Relaxed structures: Pnma Pt3Ge2(100) on P42/nmc Nb4O5(100)

2 cells of Pt3Ge2(100) on 3 of Nb4O5(100), with [001] along [010]; the film is strained by −3.4% and −4.9% in the plane and +5.8% along its normal. The learned potential PET-MAD placed the film on the substrate, for up to three pairs of terminations. DFT then relaxed up to 6 Å on each side of the interface, with the rest of the substrate held and the rest of the film rigid, and the same atoms of each slab alone.

The interface (32 Ge, 48 Nb, 60 O and 48 Pt atoms), relaxed in r2SCAN+rVV10:
188
Lattice="0 6.6448 0 -14.4004 0 0 0 0 38.4" pbc="T T F"
O -9.677 1.556 6.715
O -4.877 1.556 6.715
O -0.077 1.556 6.715
O -9.674 5.09 6.709
O -4.874 5.09 6.709
O -0.074 5.09 6.709
Nb -10.566 3.324 7.04
Nb -5.765 3.324 7.04
Nb -0.965 3.324 7.04
O -11.999 1.931 7.183
O -7.199 1.931 7.183
O -2.398 1.931 7.183
O -11.997 4.71 7.187
O -7.197 4.71 7.187
O -2.397 4.71 7.187
Nb -10.979 0 7.313
Nb -6.179 0 7.313
Nb -1.379 0 7.313
Nb -13.369 1.339 8.532
Nb -8.569 1.339 8.532
Nb -3.768 1.339 8.532
Nb -13.37 5.304 8.531
Nb -8.569 5.304 8.531
Nb -3.769 5.304 8.531
O -14.366 3.32 8.658
O -9.566 3.32 8.658
O -4.766 3.32 8.658
Nb -10.986 0.003 9.926
Nb -6.186 0.003 9.926
Nb -1.386 0.003 9.926
O -11.994 1.884 10.008
O -7.194 1.884 10.008
O -2.393 1.884 10.008
O -11.994 4.763 10.01
O -7.194 4.763 10.01
O -2.393 4.763 10.01
O -14.389 1.435 10.468
O -9.589 1.435 10.468
O -4.788 1.435 10.468
O -14.389 5.211 10.467
O -9.589 5.211 10.467
O -4.789 5.211 10.467
Nb -10.608 3.323 10.605
Nb -5.808 3.323 10.605
Nb -1.008 3.323 10.605
O -12 0 11.903
O -7.2 0 11.903
O -2.4 0 11.903
Nb -12.985 1.964 11.903
Nb -8.185 1.964 11.903
Nb -3.385 1.964 11.903
Nb -12.985 4.681 11.903
Nb -8.185 4.681 11.903
Nb -3.385 4.681 11.903
O -9.6 1.418 13.321
O -4.8 1.418 13.321
O 0 1.418 13.321
Nb -10.585 3.322 13.261
Nb -5.785 3.322 13.261
Nb -0.985 3.322 13.261
O -9.6 5.227 13.321
O -4.8 5.227 13.321
O 0 5.227 13.321
Nb -6.208 0 13.835
Nb -1.435 0.001 13.838
O -11.996 1.902 13.802
O -7.199 1.897 13.803
O -2.41 1.902 13.813
O -11.995 4.743 13.803
O -7.196 4.747 13.798
O -2.409 4.744 13.814
Nb -11.025 0.001 13.867
Nb -8.597 1.328 15.218
Nb -13.367 1.353 15.226
Nb -3.813 1.376 15.248
Nb -13.368 5.299 15.225
Nb -8.594 5.316 15.211
Nb -3.814 5.266 15.249
O -9.645 3.318 15.315
O -4.87 3.318 15.33
O -0.014 3.323 15.294
Nb -1.347 0.004 16.515
Nb -6.145 6.64 16.526
Nb -11.047 0.001 16.607
O -7.172 1.91 16.606
O -7.167 4.725 16.604
O -2.339 4.697 16.648
O -11.985 1.935 16.682
O -2.342 1.952 16.652
O -11.988 4.719 16.679
O -14.362 1.445 17.118
Nb -10.573 3.316 17.102
Nb -0.893 3.327 17.148
O -14.363 5.215 17.109
O -9.613 5.24 17.123
O -9.604 1.395 17.166
O -4.802 1.477 17.189
O -4.803 5.16 17.194
Nb -5.866 3.315 17.367
O -7.181 6.63 18.333
O -12.277 0.025 18.356
O -1.812 0 18.535
Nb -3.295 1.383 18.497
Nb -8.145 1.779 18.524
Nb -8.198 4.86 18.498
Nb -3.295 5.254 18.501
Nb -13.225 1.776 18.784
Nb -13.253 4.876 18.797
Pt -11.086 3.396 19.581
Pt -1.391 3.313 19.742
Pt -4.318 3.311 19.894
Pt -0.344 0.003 20.105
Pt -11.118 6.131 20.262
Pt -8.483 3.368 20.589
Pt -8.408 6.525 20.668
Pt -4.119 6.625 20.651
Ge -13.46 3.218 21.126
Ge -10.06 1.589 21.333
Ge -6.26 3.279 21.348
Ge -2.681 1.759 21.486
Ge -2.693 4.833 21.478
Ge -13.143 6.521 21.754
Ge -6.265 6.628 21.773
Ge -9.927 4.85 21.913
Pt -0.537 1.77 22.585
Pt -0.556 4.722 22.567
Pt -12.054 1.786 22.74
Pt -7.752 1.722 22.849
Pt -4.824 1.833 22.767
Pt -12.16 4.586 22.842
Pt -4.803 4.754 22.775
Pt -7.636 4.822 22.934
Ge -0.989 6.592 24.268
Pt -2.633 1.836 24.433
Pt -9.94 1.89 24.464
Pt -2.635 4.736 24.469
Pt -9.939 4.759 24.486
Ge -11.538 6.633 24.629
Ge -4.295 6.613 24.573
Ge -8.297 6.631 24.71
Ge -7.892 3.3 25.05
Ge -4.647 3.297 25.046
Ge -0.685 3.307 25.046
Ge -11.95 3.31 25.122
Pt -13.541 1.395 25.224
Pt -6.287 1.41 25.247
Pt -13.537 5.245 25.289
Pt -6.265 5.198 25.299
Pt -11.306 1.527 26.871
Pt -8.525 1.537 26.874
Pt -4.106 1.527 26.871
Pt -1.325 1.537 26.874
Pt -11.31 5.013 26.939
Pt -8.497 5.007 26.92
Pt -4.11 5.013 26.939
Pt -1.297 5.007 26.92
Ge -13.517 1.617 27.943
Ge -6.317 1.617 27.943
Ge -9.909 3.262 28.14
Ge -2.709 3.262 28.14
Ge -13.506 4.968 28.081
Ge -6.306 4.968 28.081
Ge -9.905 6.604 28.302
Ge -2.705 6.604 28.302
Pt -12.092 0.044 29.34
Pt -7.723 0.028 29.338
Pt -4.892 0.044 29.34
Pt -0.523 0.028 29.338
Pt -12.073 3.224 29.271
Pt -7.748 3.24 29.277
Pt -4.873 3.224 29.271
Pt -0.548 3.24 29.277
Pt -9.908 2.97 31.008
Pt -2.708 2.97 31.008
Pt -9.908 0.221 31.059
Pt -2.707 0.221 31.059
Ge -11.456 4.917 31.208
Ge -8.365 4.918 31.242
Ge -4.255 4.917 31.208
Ge -1.165 4.918 31.242
Ge -11.966 1.612 31.539
Ge -7.845 1.608 31.528
Ge -4.766 1.612 31.539
Ge -0.645 1.608 31.528
Pt -13.509 3.539 31.69
Pt -6.309 3.539 31.69
Pt -13.506 6.304 31.716
Pt -6.306 6.304 31.716

The strained slab of Pnma Pt3Ge2(100) alone (32 Ge and 48 Pt atoms), relaxed in r2SCAN+rVV10:
80
Lattice="0 6.6448 0 -14.4004 0 0 0 0 25.6" pbc="T T F"
Pt -4.009 3.005 7.161
Pt -1.282 3.007 7.159
Pt -11.204 3.568 7.174
Pt -8.481 3.568 7.179
Pt -4.05 0.138 7.365
Pt -1.241 0.136 7.362
Pt -11.246 6.43 7.377
Pt -8.441 6.429 7.378
Ge -13.447 3.293 7.936
Ge -6.241 3.293 7.947
Ge -9.843 1.685 8.009
Ge -2.649 4.887 7.986
Ge -13.447 6.605 8.326
Ge -6.242 6.604 8.331
Ge -2.643 1.637 8.651
Ge -9.846 4.934 8.672
Pt -11.941 1.771 9.447
Pt -7.744 1.764 9.451
Pt -4.73 4.809 9.465
Pt -0.569 4.806 9.456
Pt -4.971 1.789 9.609
Pt -0.311 1.789 9.603
Pt -12.185 4.78 9.625
Pt -7.512 4.783 9.631
Pt -2.638 1.81 11.166
Pt -9.843 1.874 11.2
Pt -9.851 4.767 11.19
Ge -11.483 0.007 11.286
Pt -2.648 4.702 11.251
Ge -8.213 6.642 11.304
Ge -4.275 6.579 11.303
Ge -1.008 6.568 11.294
Ge -4.654 3.287 11.748
Ge -0.629 3.297 11.737
Ge -11.849 3.292 11.764
Ge -7.84 3.298 11.756
Pt -13.434 1.389 12.003
Pt -6.266 1.389 12.002
Pt -13.452 5.197 12.035
Pt -6.219 5.194 12.033
Pt -11.24 1.522 13.6
Pt -8.459 1.533 13.603
Pt -4.04 1.522 13.6
Pt -1.259 1.533 13.603
Pt -8.431 5.003 13.649
Pt -1.231 5.003 13.649
Pt -11.244 5.009 13.667
Pt -4.044 5.009 13.667
Ge -13.451 1.613 14.672
Ge -6.251 1.613 14.672
Ge -13.44 4.963 14.81
Ge -6.24 4.963 14.81
Ge -9.844 3.257 14.869
Ge -2.643 3.257 14.869
Ge -9.839 6.599 15.031
Ge -2.639 6.599 15.031
Pt -12.007 3.22 16
Pt -7.682 3.235 16.006
Pt -4.807 3.22 16
Pt -0.482 3.235 16.006
Pt -12.026 0.04 16.069
Pt -7.657 0.024 16.067
Pt -4.826 0.04 16.069
Pt -0.457 0.024 16.067
Pt -9.842 2.966 17.737
Pt -2.642 2.966 17.737
Pt -9.842 0.217 17.788
Pt -2.641 0.217 17.788
Ge -11.39 4.913 17.937
Ge -4.189 4.913 17.937
Ge -8.299 4.913 17.971
Ge -1.099 4.913 17.971
Ge -11.9 1.607 18.268
Ge -7.779 1.604 18.257
Ge -4.7 1.607 18.268
Ge -0.579 1.604 18.257
Pt -13.443 3.535 18.419
Pt -6.243 3.535 18.419
Pt -13.441 6.299 18.445
Pt -6.24 6.299 18.445

The interface (32 Ge, 48 Nb, 60 O and 48 Pt atoms), relaxed in r2SCAN+rVV10:
188
Lattice="0 6.6448 0 -14.4004 0 0 0 0 38.4" pbc="T T F"
O -9.677 1.556 6.617
O -4.877 1.556 6.617
O -0.077 1.556 6.617
O -9.674 5.09 6.612
O -4.874 5.09 6.612
O -0.074 5.09 6.612
Nb -10.566 3.324 6.943
Nb -5.765 3.324 6.943
Nb -0.965 3.324 6.943
O -11.999 1.931 7.085
O -7.199 1.931 7.085
O -2.398 1.931 7.085
O -11.997 4.71 7.09
O -7.197 4.71 7.09
O -2.397 4.71 7.09
Nb -10.979 0 7.215
Nb -6.179 0 7.215
Nb -1.379 0 7.215
Nb -13.369 1.339 8.434
Nb -8.569 1.339 8.434
Nb -3.768 1.339 8.434
Nb -13.37 5.304 8.434
Nb -8.569 5.304 8.434
Nb -3.769 5.304 8.434
O -14.366 3.32 8.56
O -9.566 3.32 8.56
O -4.766 3.32 8.56
Nb -10.986 0.003 9.828
Nb -6.186 0.003 9.828
Nb -1.386 0.003 9.828
O -11.994 1.884 9.911
O -7.194 1.884 9.911
O -2.393 1.884 9.911
O -11.994 4.763 9.912
O -7.194 4.763 9.912
O -2.393 4.763 9.912
O -14.389 1.435 10.371
O -9.589 1.435 10.371
O -4.788 1.435 10.371
O -14.389 5.211 10.37
O -9.589 5.211 10.37
O -4.789 5.211 10.37
Nb -10.608 3.323 10.507
Nb -5.808 3.323 10.507
Nb -1.008 3.323 10.507
O -12 0 11.806
O -7.2 0 11.806
O -2.4 0 11.806
Nb -12.985 1.964 11.806
Nb -8.185 1.964 11.806
Nb -3.385 1.964 11.806
Nb -12.985 4.681 11.806
Nb -8.185 4.681 11.806
Nb -3.385 4.681 11.806
O -9.6 1.418 13.223
O -4.8 1.418 13.223
O 0 1.418 13.223
Nb -10.585 3.322 13.164
Nb -5.785 3.322 13.164
Nb -0.985 3.322 13.164
O -9.6 5.227 13.223
O -4.8 5.227 13.223
O 0 5.227 13.223
O -12.002 1.909 13.717
O -7.194 1.898 13.712
O -2.401 1.901 13.729
O -11.993 4.746 13.705
O -7.195 4.742 13.717
O -2.402 4.742 13.723
Nb -11.017 0.007 13.772
Nb -6.221 6.643 13.79
Nb -1.431 6.644 13.789
Nb -13.411 1.332 15.114
Nb -8.579 1.341 15.127
Nb -3.803 1.326 15.139
Nb -13.403 5.303 15.096
Nb -8.585 5.317 15.123
Nb -3.802 5.303 15.143
O -9.596 3.326 15.186
O -4.838 3.321 15.236
O -0.042 3.314 15.201
Nb -11.033 0.004 16.465
O -11.995 4.693 16.506
Nb -1.45 6.619 16.532
Nb -6.284 0.003 16.569
O -12.033 1.948 16.575
O -2.421 1.928 16.635
O -7.208 1.97 16.579
O -7.227 4.701 16.63
O -2.426 4.666 16.614
Nb -10.581 3.315 16.906
O -9.62 1.433 17.024
O -0.031 1.388 17.023
Nb -5.759 3.326 17.006
Nb -0.96 3.3 16.989
O -9.64 5.233 16.997
O -0.002 5.208 16.982
O -4.833 1.395 17.065
O -4.817 5.235 17.085
O -12.326 6.64 18.098
O -2.738 6.607 18.125
O -7.574 0.061 18.168
Nb -13.11 4.85 18.525
Nb -13.094 1.782 18.576
Nb -3.511 1.8 18.562
Nb -8.403 1.896 18.61
Nb -8.372 4.797 18.558
Nb -3.499 4.785 18.626
Pt -10.982 3.375 19.428
Pt -5.93 3.344 19.539
Pt -0.964 3.435 19.509
Pt -14.173 6.046 20.51
Pt -10.28 5.825 20.731
Ge -1.236 1.317 20.766
Pt -7.242 5.607 20.834
Ge -5.794 1.157 20.852
Ge -8.844 3.689 20.894
Pt -3.519 0.101 20.951
Ge -12.089 1.053 20.961
Pt -3.435 2.864 21.018
Ge -8.747 1.01 21.117
Ge -12.396 4.46 21.275
Ge -1.883 4.849 21.315
Ge -4.994 4.781 21.378
Pt -12.764 2.663 22.841
Pt -5.585 2.748 22.829
Pt -1.227 2.84 22.766
Pt -8.433 2.665 23.015
Pt -12.699 6.32 23.024
Pt -1.289 6.452 23.046
Pt -5.514 6.372 23.168
Pt -8.421 6.278 23.257
Ge -10.643 2.869 23.948
Ge -3.396 2.876 23.98
Ge -14.21 4.53 24.093
Ge -7.002 4.454 24.203
Ge -10.621 6.229 24.303
Ge -3.383 6.24 24.323
Ge -14.209 1.306 24.382
Ge -7 1.261 24.485
Pt -1.965 4.449 25.318
Pt -12.061 4.457 25.337
Pt -9.236 4.423 25.362
Pt -4.818 4.417 25.354
Pt -12.006 1.372 25.467
Pt -9.26 1.376 25.519
Pt -4.768 1.37 25.492
Pt -2.002 1.381 25.457
Pt -14.219 4.244 26.976
Pt -7.019 4.244 26.976
Pt -14.208 1.399 27.095
Pt -7.008 1.399 27.095
Ge -12.613 6.165 27.272
Ge -8.614 6.169 27.265
Ge -5.413 6.165 27.272
Ge -1.414 6.169 27.265
Ge -12.236 2.816 27.698
Ge -8.978 2.81 27.731
Ge -5.036 2.816 27.698
Ge -1.778 2.81 27.731
Pt -10.609 4.689 27.835
Pt -3.409 4.689 27.835
Pt -10.614 0.929 27.947
Pt -3.414 0.929 27.947
Pt -12.87 4.727 29.391
Pt -8.356 4.736 29.396
Pt -5.67 4.727 29.391
Pt -1.155 4.736 29.396
Pt -12.804 1.112 29.601
Pt -8.427 1.11 29.609
Pt -5.604 1.112 29.601
Pt -1.227 1.11 29.609
Ge -10.611 4.576 30.407
Ge -3.411 4.576 30.407
Ge -14.214 2.923 30.73
Ge -7.014 2.923 30.73
Ge -10.615 1.174 30.907
Ge -3.414 1.174 30.907
Ge -14.209 6.197 31.097
Ge -7.009 6.197 31.097
Pt -12.014 3.055 31.67
Pt -9.21 3.057 31.678
Pt -4.814 3.055 31.67
Pt -2.009 3.057 31.678
Pt -11.974 5.975 31.868
Pt -9.246 5.978 31.87
Pt -4.774 5.975 31.868
Pt -2.046 5.978 31.87

The strained slab of Pnma Pt3Ge2(100) alone (32 Ge and 48 Pt atoms), relaxed in r2SCAN+rVV10:
80
Lattice="0 6.6448 0 -14.4004 0 0 0 0 25.6" pbc="T T F"
Ge -9.2 4.507 6.556
Pt -14.1 0.064 7.582
Ge -1.051 2.018 7.674
Ge -2.284 6.121 7.734
Pt -7.515 3.1 7.753
Pt -7.481 5.926 7.76
Ge -5.761 1.174 7.902
Ge -12.04 1.167 8.123
Pt -10.497 3.111 8.231
Pt -0.628 4.3 8.207
Ge -12.604 4.525 8.151
Ge -5.561 4.497 8.2
Pt -10.423 5.868 8.331
Ge -8.922 1.174 8.46
Pt -3.376 1.469 8.545
Pt -3.328 4.311 8.99
Pt -5.588 2.683 10.03
Pt -12.737 2.752 10.002
Pt -12.662 6.22 10.091
Pt -5.476 6.243 10.081
Pt -1.217 2.574 10.154
Pt -1.262 6.195 10.228
Pt -8.432 2.859 10.285
Pt -8.428 6.088 10.328
Ge -3.422 2.774 11.147
Ge -10.647 2.845 11.19
Ge -14.257 4.413 11.305
Ge -6.924 4.459 11.428
Ge -3.399 6.121 11.396
Ge -10.614 6.162 11.424
Ge -14.166 1.12 11.481
Ge -7.023 1.146 11.464
Pt -12.071 4.412 12.49
Pt -4.819 1.236 12.583
Pt -12.006 1.268 12.595
Pt -9.218 1.289 12.639
Pt -2.002 1.252 12.598
Pt -9.233 4.407 12.569
Pt -4.783 4.373 12.55
Pt -1.999 4.35 12.56
Pt -14.21 4.197 14.129
Pt -7.01 4.197 14.129
Pt -14.199 1.352 14.248
Pt -6.998 1.352 14.248
Ge -12.604 6.119 14.425
Ge -8.605 6.122 14.418
Ge -5.404 6.119 14.425
Ge -1.405 6.122 14.418
Ge -12.227 2.769 14.851
Ge -8.969 2.763 14.885
Ge -5.027 2.769 14.851
Ge -1.768 2.763 14.885
Pt -10.6 4.643 14.988
Pt -3.4 4.643 14.988
Pt -10.605 0.883 15.1
Pt -3.405 0.883 15.1
Pt -12.861 4.68 16.544
Pt -8.347 4.689 16.549
Pt -5.66 4.68 16.544
Pt -1.146 4.689 16.549
Pt -12.795 1.066 16.754
Pt -8.418 1.064 16.762
Pt -5.595 1.066 16.754
Pt -1.218 1.064 16.762
Ge -10.602 4.529 17.561
Ge -3.402 4.529 17.561
Ge -14.205 2.877 17.884
Ge -7.005 2.877 17.884
Ge -10.605 1.127 18.06
Ge -3.405 1.127 18.06
Ge -14.2 6.151 18.25
Ge -6.999 6.151 18.25
Pt -12.005 3.009 18.823
Pt -9.2 3.011 18.832
Pt -4.805 3.009 18.823
Pt -2 3.011 18.832
Pt -11.965 5.929 19.021
Pt -9.237 5.932 19.023
Pt -4.764 5.929 19.021
Pt -2.037 5.932 19.023
